Relaxed point defects in ScCoC2 (Amm2)

Each is one defect in a periodic cell, named by the atoms that it adds and removes. Nearby atoms may have rearranged, and its site needn't be the most stable one. Unless it was free, the lattice is the bulk crystal's, which may come from another functional.

Cu in place of one Sc atom (C36Co18CuSc17), relaxed in r2SCAN:
72
Lattice="3.2502 -2.2107 8.7022 6.5005 -6.632 -2.9007 6.5005 4.4213 -5.8015" pbc="T T T"
C 11.337 -0.671 -7.562
Co 11.346 -2.223 -6.517
Sc 9.746 0.006 -5.797
C 8.117 -2.916 -4.676
C 11.379 -2.896 -4.685
C 8.128 -1.548 -4.669
C 11.383 -1.533 -4.684
C 8.117 1.515 -4.675
C 8.2 2.871 -4.665
Co 8.116 -4.446 -3.599
Co 11.39 -4.42 -3.603
Co 8.115 -0.02 -3.592
Sc 6.507 -2.23 -2.9
Sc 9.755 -2.221 -2.901
Sc 13.001 -2.216 -2.896
Sc 6.504 2.217 -2.936
Cu 6.503 -6.102 -2.535
C 8.17 -5.089 -1.76
C 11.37 -5.106 -1.781
C 4.872 -3.725 -1.767
C 8.133 -3.722 -1.766
C 11.369 -3.741 -1.776
C 14.605 -3.749 -1.796
C 4.889 -0.683 -1.772
C 8.131 -0.684 -1.771
C 11.376 -0.692 -1.777
C 4.891 0.683 -1.779
C 8.125 0.683 -1.782
Co 8.159 -6.642 -0.718
Co 4.887 -2.2 -0.687
Co 8.132 -2.197 -0.68
Co 11.372 -2.214 -0.689
Co 8.105 2.214 -0.709
Sc 6.51 -4.42 0.004
Sc 9.776 -4.415 0.008
Sc 13.07 -4.433 -0.024
Sc 3.186 -0.012 -0.025
Sc 6.489 0.001 -0.001
Sc 9.752 0.013 -0.002
C 8.129 -7.315 1.113
C 8.128 -5.952 1.115
C 11.374 -5.953 1.12
C 4.879 -2.897 1.129
C 8.131 -2.893 1.137
C 11.378 -2.897 1.132
C 4.881 -1.529 1.127
C 8.153 -1.524 1.134
C 11.365 -1.528 1.13
C 8.1 1.522 1.099
Co 4.885 -4.43 2.202
Co 8.128 -4.433 2.209
Co 11.39 -4.431 2.208
Co 4.859 -0.001 2.197
Co 8.136 0.009 2.198
Co 11.37 0.005 2.201
Sc 9.752 -6.654 2.894
Sc 3.258 -2.228 2.907
Sc 6.504 -2.212 2.9
Sc 9.752 -2.21 2.903
C 8.141 -5.126 4.026
C 8.134 -3.758 4.031
C 4.881 -3.746 4.02
C 4.878 -0.687 4.019
C 8.139 -0.696 4.024
C 8.055 0.66 4.037
Co 8.142 -6.655 5.102
Co 4.895 -2.217 5.099
Co 8.146 -2.23 5.109
Sc 6.507 -4.434 5.802
Sc 6.502 -0.02 5.804
C 4.908 -2.904 6.904
C 4.902 -1.543 6.909

Cu in place of one Co atom (C36Co17CuSc18), relaxed in r2SCAN:
72
Lattice="3.2502 -2.2107 8.7022 6.5005 -6.632 -2.9007 6.5005 4.4213 -5.8015" pbc="T T T"
C 11.394 -0.682 -7.579
Co 11.391 -2.209 -6.496
Sc 9.753 -0.007 -5.811
C 8.136 -2.892 -4.677
C 11.395 -2.894 -4.683
C 8.134 -1.524 -4.681
C 11.4 -1.525 -4.683
C 8.128 1.52 -4.672
C 8.125 2.88 -4.688
Co 8.143 -4.411 -3.587
Co 11.376 -4.416 -3.594
Co 8.132 0.004 -3.598
Sc 6.502 -2.202 -2.905
Sc 9.757 -2.201 -2.91
Sc 12.979 -2.212 -2.859
Sc 6.475 2.177 -2.898
C 8.128 -5.089 -1.786
C 11.364 -5.103 -1.774
C 4.883 -3.735 -1.78
C 8.132 -3.728 -1.768
C 11.374 -3.734 -1.775
C 14.629 -3.741 -1.769
C 4.875 -0.683 -1.779
C 8.129 -0.687 -1.78
C 11.381 -0.68 -1.775
C 4.879 0.687 -1.779
C 8.127 0.679 -1.778
Cu 8.133 -6.631 -0.653
Co 4.87 -2.208 -0.696
Co 8.129 -2.212 -0.696
Co 11.374 -2.204 -0.689
Co 8.13 2.201 -0.692
Sc 6.475 -4.384 0.002
Sc 9.782 -4.385 0.007
Sc 13.005 -4.421 0.001
Sc 3.274 0.002 -0.037
Sc 6.504 -0.001 -0.002
Sc 9.756 -0.001 -0.001
C 11.368 -5.947 1.121
C 4.878 -2.893 1.12
C 8.127 -2.887 1.122
C 11.378 -2.891 1.127
C 4.863 -1.524 1.124
C 8.124 -1.52 1.121
C 11.38 -1.523 1.124
C 8.125 1.525 1.125
C 8.13 -7.298 1.239
C 8.131 -5.965 1.24
Co 4.886 -4.423 2.204
Co 8.125 -4.41 2.208
Co 11.377 -4.423 2.206
Co 4.865 0.002 2.206
Co 8.131 0.002 2.207
Co 11.383 -0.005 2.209
Sc 9.78 -6.63 2.946
Sc 3.284 -2.245 2.904
Sc 6.507 -2.2 2.897
Sc 9.751 -2.211 2.896
Sc 9.741 2.211 2.871
C 8.128 -5.096 4.032
C 4.874 -3.734 4.022
C 8.125 -3.731 4.023
C 4.865 -0.683 4.019
C 8.131 -0.683 4.019
C 8.141 0.686 4.025
Co 8.131 -6.628 5.107
Co 4.876 -2.206 5.109
Co 8.121 -2.209 5.107
Sc 6.5 -4.419 5.798
Sc 6.503 0.002 5.793
C 4.88 -2.894 6.922
C 4.882 -1.524 6.925

Cu in place of one C atom (C35Co18CuSc18, net moment 1.2 μB), relaxed in r2SCAN:
72
Lattice="3.2502 -2.2107 8.7022 6.5005 -6.632 -2.9007 6.5005 4.4213 -5.8015" pbc="T T T"
C 11.347 -0.675 -7.563
Co 11.455 -2.21 -6.491
Sc 9.722 -0.01 -5.796
C 11.315 -2.884 -4.679
C 8.117 -1.518 -4.655
C 11.358 -1.516 -4.677
C 8.087 1.551 -4.661
C 8.045 2.923 -4.672
C 8.152 -2.885 -4.635
Co 11.316 -4.409 -3.592
Co 8.106 0.013 -3.583
Co 8.225 -4.421 -3.503
Sc 13.01 -2.214 -2.99
Sc 6.474 -2.208 -2.888
Sc 9.747 -2.157 -2.893
Sc 6.427 2.147 -2.904
C 11.402 -5.08 -1.789
C 14.58 -3.761 -1.76
C 4.842 -3.726 -1.771
C 8.053 -3.717 -1.753
C 11.448 -3.698 -1.816
C 4.835 -0.676 -1.777
C 8.097 -0.659 -1.766
C 11.406 -0.664 -1.785
C 4.825 0.686 -1.779
C 8.126 0.708 -1.766
C 8.03 -5.101 -1.705
Co 4.85 -2.194 -0.687
Co 8.048 -2.171 -0.693
Co 11.488 -2.178 -0.699
Co 8.148 2.276 -0.729
Co 7.826 -6.646 -0.597
Sc 9.792 -4.142 -0.211
Sc 12.995 -4.429 0.026
Sc 6.433 -4.347 -0.026
Sc 6.479 0.034 -0.023
Sc 9.744 -0.007 -0.008
Sc 3.233 -0.003 0.062
C 7.968 -7.454 0.994
Cu 9.511 -6.321 0.95
C 11.455 -5.93 1.126
C 4.863 -2.879 1.123
C 8.135 -2.924 1.112
C 11.358 -2.878 1.129
C 4.853 -1.506 1.123
C 8.109 -1.55 1.127
C 11.378 -1.509 1.132
C 8.105 1.512 1.133
Co 8.306 -4.466 2.178
Co 4.878 -4.414 2.205
Co 11.25 -4.413 2.224
Co 4.923 0.024 2.209
Co 8.085 -0.019 2.197
Co 11.357 0.013 2.226
Sc 3.257 -2.249 2.847
Sc 12.979 -6.606 2.905
Sc 6.492 -2.239 2.878
Sc 9.739 -2.192 2.893
Sc 9.722 2.205 2.878
Sc 9.799 -6.675 3.347
C 8.096 -5.129 4.007
C 8.097 -3.766 4.024
C 4.87 -3.719 4.023
C 4.902 -0.691 4.023
C 8.097 -0.691 4.02
C 8.114 0.674 4.023
Co 7.991 -6.642 5.14
Co 4.877 -2.203 5.129
Co 8.085 -2.231 5.09
Sc 6.488 -4.391 5.804
C 4.884 -2.898 6.939
C 4.931 -1.534 6.971
